Relaxed structures from a DFT study of atomic F adsorbed on α-cristobalite SiO2(101) with 4.9 Si-H per nm²

They can include metastable forms and reference structures, such as a clean host or a free molecule. Learned potentials proposed many of the starting structures, and made any amorphous part.

A slab (FH16O56Si32, net moment 1 μB), relaxed in r2SCAN+rVV10 with the first 40 atoms held:
105
Lattice="12.8567 0 0 -2.0524 12.6918 0 0 0 25" pbc="T T F"
H 7.08 2.814 5
H 3.353 5.987 5
H -0.375 9.16 5
H 8.755 12.333 5
H 1.73 0.184 5.474
H 10.859 3.357 5.474
H 7.132 6.53 5.474
H 3.405 9.703 5.474
O 5.86 1.102 6.332
O 2.133 4.275 6.332
O 11.262 7.448 6.332
O 7.535 10.621 6.332
Si 6.589 2.542 6.355
Si 2.862 5.715 6.355
Si -0.866 8.888 6.355
Si 8.264 12.061 6.355
Si 2.254 0.294 6.843
O 9.267 0.518 6.773
Si 11.383 3.467 6.843
O 5.539 3.691 6.773
Si 7.656 6.64 6.843
O 1.812 6.864 6.773
Si 3.929 9.813 6.843
O 10.941 10.037 6.773
O 0 2.816 6.898
O 9.129 5.989 6.898
O 5.402 9.162 6.898
O 1.675 12.335 6.898
Si 5.232 0.017 7.345
O 2.383 1.84 7.29
Si 1.505 3.19 7.345
O 11.512 5.013 7.29
Si 10.634 6.363 7.345
O 7.785 8.186 7.29
Si 6.907 9.536 7.345
O 4.058 11.358 7.29
O 7.806 2.577 7.414
O 4.078 5.75 7.414
O 0.351 8.923 7.414
O 9.48 12.096 7.414
Si 9.104 1.719 7.844
Si 5.376 4.892 7.845
Si 1.649 8.065 7.845
Si 10.778 11.238 7.845
O 10.408 2.673 7.866
O 6.68 5.846 7.865
O 2.953 9.02 7.864
O -0.774 12.192 7.864
O 5.263 0.644 8.835
O 1.538 3.817 8.835
O 10.665 6.99 8.835
O 6.94 10.162 8.835
O 8.902 1.127 9.331
O 5.173 4.297 9.329
O 1.45 7.466 9.328
O 10.575 10.646 9.33
Si 4.693 0.379 10.32
O 0.221 2.12 10.328
Si 0.973 3.551 10.322
O 9.346 5.293 10.326
Si 10.101 6.723 10.322
O 5.618 8.467 10.33
Si 6.379 9.89 10.321
O 1.894 11.641 10.332
O 3.662 1.547 10.732
O -0.066 4.717 10.728
O 9.063 7.89 10.729
O 5.34 11.063 10.72
Si 9.513 1.29 10.819
Si 5.78 4.458 10.819
Si 2.054 7.629 10.819
Si -1.674 10.803 10.82
O 10.976 0.618 10.905
O 7.245 3.785 10.901
O 3.519 6.96 10.908
O -0.208 10.134 10.902
O 9.656 2.842 11.243
O 5.932 6.012 11.236
O 2.203 9.186 11.228
O -1.524 12.358 11.24
Si 12.486 1.008 11.346
Si 8.752 4.183 11.345
Si 5.029 7.352 11.349
Si 1.3 10.524 11.348
O 5.905 0.412 11.394
O 2.175 3.583 11.402
O 11.303 6.751 11.402
O 7.579 9.927 11.4
O 8.517 0.526 11.836
Si 3.49 2.736 11.827
O 4.788 3.701 11.84
Si -0.236 5.905 11.824
O 1.059 6.873 11.839
Si 8.894 9.077 11.826
O 10.191 10.045 11.84
Si 5.172 12.266 11.777
H 12.527 1.518 12.725
H 8.791 4.694 12.723
H 5.075 7.86 12.728
H 1.342 11.029 12.727
H 3.309 2.19 13.176
H -0.416 5.359 13.172
H 8.712 8.532 13.174
F 4.97 11.67 13.22
H 3.324 9.296 13.893

A slab (FH16O56Si32, net moment 1 μB), relaxed in r2SCAN+rVV10 with the first 40 atoms held:
105
Lattice="12.8567 0 0 -2.0524 12.6918 0 0 0 25" pbc="T T F"
H 7.08 2.814 5
H 3.353 5.987 5
H -0.375 9.16 5
H 8.755 12.333 5
H 1.73 0.184 5.474
H 10.859 3.357 5.474
H 7.132 6.53 5.474
H 3.405 9.703 5.474
O 5.86 1.102 6.332
O 2.133 4.275 6.332
O 11.262 7.448 6.332
O 7.535 10.621 6.332
Si 6.589 2.542 6.355
Si 2.862 5.715 6.355
Si -0.866 8.888 6.355
Si 8.264 12.061 6.355
Si 2.254 0.294 6.843
O 9.267 0.518 6.773
Si 11.383 3.467 6.843
O 5.539 3.691 6.773
Si 7.656 6.64 6.843
O 1.812 6.864 6.773
Si 3.929 9.813 6.843
O 10.941 10.037 6.773
O 0 2.816 6.898
O 9.129 5.989 6.898
O 5.402 9.162 6.898
O 1.675 12.335 6.898
Si 5.232 0.017 7.345
O 2.383 1.84 7.29
Si 1.505 3.19 7.345
O 11.512 5.013 7.29
Si 10.634 6.363 7.345
O 7.785 8.186 7.29
Si 6.907 9.536 7.345
O 4.058 11.358 7.29
O 7.806 2.577 7.414
O 4.078 5.75 7.414
O 0.351 8.923 7.414
O 9.48 12.096 7.414
Si 9.103 1.717 7.848
Si 5.375 4.891 7.849
Si 1.65 8.064 7.843
O 2.947 9.009 7.841
Si 10.781 11.239 7.844
O 10.406 2.673 7.864
O 6.679 5.848 7.865
O -0.775 12.195 7.866
O 5.279 0.638 8.838
O 1.549 3.825 8.831
O 10.683 7.011 8.825
O 6.856 10.156 8.849
O 8.92 1.112 9.336
O 5.181 4.296 9.336
O 1.465 7.479 9.336
O 10.592 10.647 9.337
F 4.613 10.268 9.666
Si 4.773 0.261 10.321
O 0.262 2.084 10.289
Si 1.02 3.511 10.319
O 9.352 5.347 10.328
Si 10.15 6.746 10.321
Si 6.07 9.963 10.324
O 1.94 11.543 10.271
O 9.119 7.917 10.741
O 5.921 8.387 10.698
Si 9.556 1.332 10.808
O 3.728 1.387 10.822
O 7.302 3.743 10.836
Si 5.815 4.381 10.822
O -0.024 4.651 10.779
O 3.613 6.996 10.825
Si 2.118 7.604 10.81
Si -1.634 10.807 10.819
O 11.001 0.617 10.908
O -0.185 10.113 10.906
O 7.749 10.183 10.891
O 9.763 2.901 11.141
O -1.488 12.355 11.249
O 6.016 0.214 11.348
Si 12.516 1.004 11.333
Si 8.791 4.186 11.302
O 5.938 5.899 11.347
O 2.208 9.135 11.312
Si 1.333 10.49 11.339
O 2.253 3.493 11.365
O 11.381 6.749 11.367
Si 5.078 7.265 11.482
Si 8.861 9.211 11.657
O 5.711 10.905 11.66
Si 3.542 2.63 11.842
O 4.869 3.551 11.829
Si -0.179 5.881 11.825
O 1.162 6.784 11.824
O 8.556 0.71 11.905
O 10.217 10.062 11.85
Si 5.269 12.389 12.15
H 12.568 1.538 12.703
H 8.8 4.648 12.699
H 1.371 11.065 12.693
H 4.935 7.625 12.9
H 8.289 8.883 12.971
H 3.322 2.158 13.212
H -0.397 5.389 13.189
H 4.97 12.343 13.582

A slab (FH16O56Si32, net moment 1 μB), relaxed in r2SCAN+rVV10 with the first 40 atoms held:
105
Lattice="12.8567 0 0 -2.0524 12.6918 0 0 0 25" pbc="T T F"
H 7.08 2.814 5
H 3.353 5.987 5
H -0.375 9.16 5
H 8.755 12.333 5
H 1.73 0.184 5.474
H 10.859 3.357 5.474
H 7.132 6.53 5.474
H 3.405 9.703 5.474
O 5.86 1.102 6.332
O 2.133 4.275 6.332
O 11.262 7.448 6.332
O 7.535 10.621 6.332
Si 6.589 2.542 6.355
Si 2.862 5.715 6.355
Si -0.866 8.888 6.355
Si 8.264 12.061 6.355
Si 2.254 0.294 6.843
O 9.267 0.518 6.773
Si 11.383 3.467 6.843
O 5.539 3.691 6.773
Si 7.656 6.64 6.843
O 1.812 6.864 6.773
Si 3.929 9.813 6.843
O 10.941 10.037 6.773
O 0 2.816 6.898
O 9.129 5.989 6.898
O 5.402 9.162 6.898
O 1.675 12.335 6.898
Si 5.232 0.017 7.345
O 2.383 1.84 7.29
Si 1.505 3.19 7.345
O 11.512 5.013 7.29
Si 10.634 6.363 7.345
O 7.785 8.186 7.29
Si 6.907 9.536 7.345
O 4.058 11.358 7.29
O 7.806 2.577 7.414
O 4.078 5.75 7.414
O 0.351 8.923 7.414
O 9.48 12.096 7.414
Si 9.104 1.718 7.845
Si 5.377 4.893 7.844
Si 1.649 8.065 7.845
Si 10.778 11.238 7.845
O 10.408 2.673 7.865
O 6.681 5.846 7.865
O 2.953 9.019 7.865
O -0.775 12.193 7.864
O 5.268 0.642 8.835
O 1.531 3.816 8.836
O 10.667 6.992 8.833
O 6.94 10.163 8.835
O 8.9 1.125 9.33
O 5.176 4.3 9.331
O 1.448 7.47 9.33
O 10.578 10.642 9.329
Si 4.711 0.367 10.322
O 0.234 2.114 10.345
Si 0.973 3.549 10.326
O 9.367 5.285 10.327
Si 10.108 6.721 10.321
O 5.629 8.46 10.325
Si 6.379 9.892 10.322
O 1.9 11.635 10.33
O 3.672 1.538 10.722
O -0.062 4.71 10.748
O 9.063 7.879 10.732
O 5.339 11.055 10.734
Si 9.514 1.278 10.817
Si 5.794 4.459 10.817
Si 2.059 7.628 10.819
Si -1.67 10.796 10.818
O 10.981 0.609 10.889
O 7.258 3.789 10.895
O 3.525 6.957 10.897
O -0.202 10.127 10.896
O 9.665 2.831 11.242
O 5.934 6.01 11.245
O 2.209 9.182 11.239
O -1.521 12.349 11.241
Si 8.768 4.175 11.344
Si 5.031 7.352 11.344
Si 1.304 10.521 11.347
O 5.913 0.405 11.399
Si 12.485 0.996 11.351
O 2.196 3.59 11.386
O 11.315 6.76 11.396
O 7.583 9.921 11.4
O 8.526 0.516 11.839
Si 3.508 2.744 11.776
O 4.805 3.69 11.836
Si -0.232 5.91 11.832
O 1.07 6.869 11.842
Si 8.897 9.07 11.825
O 10.197 10.033 11.837
Si 5.174 12.245 11.828
H 12.511 1.498 12.733
H 8.804 4.685 12.722
H 5.068 7.864 12.721
H 1.341 11.03 12.725
F 3.301 2.148 13.218
H -0.422 5.378 13.185
H 8.715 8.528 13.174
H 4.99 11.704 13.177
H 0.726 3.31 13.955

A slab (FH16O56Si32, net moment 1 μB), relaxed in r2SCAN+rVV10 with the first 40 atoms held:
105
Lattice="12.8567 0 0 -2.0524 12.6918 0 0 0 25" pbc="T T F"
H 7.08 2.814 5
H 3.353 5.987 5
H -0.375 9.16 5
H 8.755 12.333 5
H 1.73 0.184 5.474
H 10.859 3.357 5.474
H 7.132 6.53 5.474
H 3.405 9.703 5.474
O 5.86 1.102 6.332
O 2.133 4.275 6.332
O 11.262 7.448 6.332
O 7.535 10.621 6.332
Si 6.589 2.542 6.355
Si 2.862 5.715 6.355
Si -0.866 8.888 6.355
Si 8.264 12.061 6.355
Si 2.254 0.294 6.843
O 9.267 0.518 6.773
Si 11.383 3.467 6.843
O 5.539 3.691 6.773
Si 7.656 6.64 6.843
O 1.812 6.864 6.773
Si 3.929 9.813 6.843
O 10.941 10.037 6.773
O 0 2.816 6.898
O 9.129 5.989 6.898
O 5.402 9.162 6.898
O 1.675 12.335 6.898
Si 5.232 0.017 7.345
O 2.383 1.84 7.29
Si 1.505 3.19 7.345
O 11.512 5.013 7.29
Si 10.634 6.363 7.345
O 7.785 8.186 7.29
Si 6.907 9.536 7.345
O 4.058 11.358 7.29
O 7.806 2.577 7.414
O 4.078 5.75 7.414
O 0.351 8.923 7.414
O 9.48 12.096 7.414
Si 9.105 1.719 7.843
Si 5.381 4.899 7.84
Si 1.647 8.066 7.844
Si 10.778 11.238 7.845
O 10.409 2.673 7.864
O 6.67 5.86 7.87
O 2.954 9.016 7.864
O -0.775 12.193 7.864
O 5.287 0.65 8.828
O 1.536 3.822 8.831
O 10.652 6.964 8.845
O 6.95 10.165 8.834
O 8.903 1.119 9.324
O 5.202 4.133 9.289
O 1.42 7.485 9.328
O 10.584 10.644 9.331
Si 4.774 0.406 10.337
Si 1.053 3.566 10.347
Si 10.131 6.688 10.346
O 5.703 8.406 10.303
Si 6.417 9.858 10.325
O 0.342 2.116 10.408
O 9.4 5.244 10.407
O 1.936 11.685 10.37
O 11.06 0.569 10.778
Si 9.585 1.228 10.784
O 3.779 1.6 10.752
O -0.003 4.707 10.781
O 3.526 6.98 10.818
Si 2.065 7.655 10.8
O 9.083 7.84 10.767
Si -1.635 10.784 10.81
O 5.359 10.993 10.767
O -0.162 10.128 10.853
O 9.785 2.766 11.232
O 5.859 5.921 11.158
O 2.243 9.207 11.215
Si 12.529 0.975 11.34
Si 5.032 7.313 11.288
Si 1.33 10.539 11.34
O -1.469 12.33 11.256
O 6.009 0.412 11.379
O 2.308 3.663 11.363
O 11.36 6.755 11.394
O 7.63 9.906 11.39
O 7.434 3.853 11.555
Si 9.029 4.153 11.552
O 8.63 0.443 11.819
Si -0.183 5.92 11.847
Si 8.937 9.055 11.835
O 10.247 10.005 11.832
Si 5.24 12.22 11.826
Si 3.533 2.735 11.88
O 1.105 6.899 11.852
O 4.847 3.629 12.139
Si 6.105 4.603 12.06
H 12.458 1.444 12.732
H 5.067 7.797 12.679
H 1.331 11.01 12.733
H 9.468 4.655 12.863
H 3.159 2.106 13.154
H -0.368 5.403 13.206
H 8.75 8.542 13.196
H 5.043 11.72 13.19
F 6.375 5.115 13.536

A slab (FH16O56Si32, net moment 1 μB), relaxed in r2SCAN+rVV10 with the first 40 atoms held:
105
Lattice="12.8567 0 0 -2.0524 12.6918 0 0 0 25" pbc="T T F"
H 7.08 2.814 5
H 3.353 5.987 5
H -0.375 9.16 5
H 8.755 12.333 5
H 1.73 0.184 5.474
H 10.859 3.357 5.474
H 7.132 6.53 5.474
H 3.405 9.703 5.474
O 5.86 1.102 6.332
O 2.133 4.275 6.332
O 11.262 7.448 6.332
O 7.535 10.621 6.332
Si 6.589 2.542 6.355
Si 2.862 5.715 6.355
Si -0.866 8.888 6.355
Si 8.264 12.061 6.355
Si 2.254 0.294 6.843
O 9.267 0.518 6.773
Si 11.383 3.467 6.843
O 5.539 3.691 6.773
Si 7.656 6.64 6.843
O 1.812 6.864 6.773
Si 3.929 9.813 6.843
O 10.941 10.037 6.773
O 0 2.816 6.898
O 9.129 5.989 6.898
O 5.402 9.162 6.898
O 1.675 12.335 6.898
Si 5.232 0.017 7.345
O 2.383 1.84 7.29
Si 1.505 3.19 7.345
O 11.512 5.013 7.29
Si 10.634 6.363 7.345
O 7.785 8.186 7.29
Si 6.907 9.536 7.345
O 4.058 11.358 7.29
O 7.806 2.577 7.414
O 4.078 5.75 7.414
O 0.351 8.923 7.414
O 9.48 12.096 7.414
Si 9.104 1.719 7.845
Si 5.376 4.892 7.843
Si 1.649 8.065 7.844
Si 10.778 11.238 7.845
O 10.408 2.673 7.865
O 6.679 5.847 7.866
O 2.954 9.018 7.865
O -0.774 12.192 7.864
O 5.265 0.643 8.835
O 1.537 3.815 8.836
O 10.665 6.989 8.836
O 6.94 10.166 8.833
O 8.898 1.125 9.329
O 5.172 4.3 9.329
O 1.449 7.465 9.327
O 10.574 10.644 9.329
Si 4.698 0.374 10.321
O 0.22 2.114 10.326
Si 0.972 3.544 10.322
O 9.353 5.282 10.323
Si 10.101 6.715 10.322
O 5.623 8.46 10.301
Si 6.375 9.894 10.318
O 1.884 11.64 10.321
O 3.664 1.544 10.728
O -0.067 4.71 10.731
O 9.058 7.877 10.732
O 5.33 11.051 10.728
Si 9.503 1.277 10.82
Si 5.779 4.451 10.819
Si 2.046 7.633 10.819
Si -1.68 10.799 10.821
O 10.971 0.61 10.899
O 7.246 3.787 10.903
O 3.516 6.965 10.907
O -0.213 10.13 10.904
O 9.652 2.83 11.246
O 5.927 6.01 11.234
O 2.199 9.188 11.225
O -1.531 12.353 11.244
Si 12.479 1.003 11.344
Si 8.757 4.175 11.345
Si 5.03 7.342 11.292
Si 1.295 10.528 11.341
O 5.899 0.396 11.402
O 2.174 3.576 11.402
O 11.303 6.746 11.402
O 7.574 9.914 11.399
O 8.512 0.513 11.836
Si 3.49 2.729 11.825
O 4.786 3.699 11.84
Si -0.237 5.899 11.825
O 1.058 6.869 11.836
Si 8.889 9.067 11.827
O 10.185 10.036 11.837
Si 5.162 12.238 11.826
H 12.516 1.517 12.721
H 8.796 4.69 12.721
H 1.341 11.035 12.72
F 5.092 7.912 12.764
H 3.312 2.183 13.174
H -0.414 5.356 13.175
H 8.709 8.525 13.176
H 4.982 11.694 13.175
H 2.484 8.42 14.035

A slab (FH16O56Si32, net moment 1 μB), relaxed in r2SCAN+rVV10 with the first 40 atoms held:
105
Lattice="12.8567 0 0 -2.0524 12.6918 0 0 0 25" pbc="T T F"
H 7.08 2.814 5
H 3.353 5.987 5
H -0.375 9.16 5
H 8.755 12.333 5
H 1.73 0.184 5.474
H 10.859 3.357 5.474
H 7.132 6.53 5.474
H 3.405 9.703 5.474
O 5.86 1.102 6.332
O 2.133 4.275 6.332
O 11.262 7.448 6.332
O 7.535 10.621 6.332
Si 6.589 2.542 6.355
Si 2.862 5.715 6.355
Si -0.866 8.888 6.355
Si 8.264 12.061 6.355
Si 2.254 0.294 6.843
O 9.267 0.518 6.773
Si 11.383 3.467 6.843
O 5.539 3.691 6.773
Si 7.656 6.64 6.843
O 1.812 6.864 6.773
Si 3.929 9.813 6.843
O 10.941 10.037 6.773
O 0 2.816 6.898
O 9.129 5.989 6.898
O 5.402 9.162 6.898
O 1.675 12.335 6.898
Si 5.232 0.017 7.345
O 2.383 1.84 7.29
Si 1.505 3.19 7.345
O 11.512 5.013 7.29
Si 10.634 6.363 7.345
O 7.785 8.186 7.29
Si 6.907 9.536 7.345
O 4.058 11.358 7.29
O 7.806 2.577 7.414
O 4.078 5.75 7.414
O 0.351 8.923 7.414
O 9.48 12.096 7.414
Si 9.104 1.719 7.844
Si 5.376 4.892 7.845
Si 1.649 8.065 7.845
Si 10.779 11.238 7.845
O 10.408 2.673 7.866
O 6.68 5.846 7.865
O 2.953 9.02 7.864
O -0.774 12.192 7.865
O 5.262 0.643 8.835
O 1.539 3.817 8.835
O 10.665 6.988 8.836
O 6.94 10.162 8.835
O 8.902 1.127 9.332
O 5.171 4.298 9.329
O 1.448 7.47 9.33
O 10.576 10.645 9.33
Si 4.7 0.372 10.321
O 0.234 2.111 10.326
Si 0.979 3.545 10.322
O 9.359 5.283 10.329
Si 10.107 6.716 10.324
O 5.63 8.457 10.328
Si 6.384 9.883 10.322
O 1.907 11.63 10.334
O 3.664 1.534 10.74
O -0.064 4.705 10.734
O 9.066 7.878 10.737
O 5.34 11.049 10.727
Si 9.518 1.283 10.818
Si 5.783 4.454 10.816
Si 2.057 7.624 10.819
Si -1.669 10.797 10.819
O 10.983 0.615 10.896
O 7.25 3.784 10.886
O 3.524 6.955 10.897
O -0.202 10.13 10.894
O 5.933 6.006 11.243
O 2.205 9.177 11.244
O -1.52 12.35 11.244
Si 12.492 1.002 11.344
O 9.655 2.832 11.253
Si 8.754 4.176 11.346
Si 5.031 7.347 11.347
Si 1.305 10.518 11.35
O 5.916 0.409 11.39
O 2.184 3.577 11.401
O 11.312 6.747 11.4
O 7.587 9.922 11.398
O 8.53 0.507 11.833
Si 3.496 2.728 11.83
O 4.796 3.69 11.839
Si -0.231 5.897 11.825
O 1.068 6.86 11.838
Si 8.9 9.071 11.828
O 10.199 10.034 11.839
Si 5.177 12.258 11.779
H 12.529 1.514 12.722
H 8.783 4.69 12.723
H 5.069 7.858 12.724
H 1.336 11.028 12.727
H 3.315 2.189 13.181
H -0.414 5.355 13.175
H 8.715 8.531 13.178
F 4.969 11.668 13.224
H 6.972 2.386 13.484
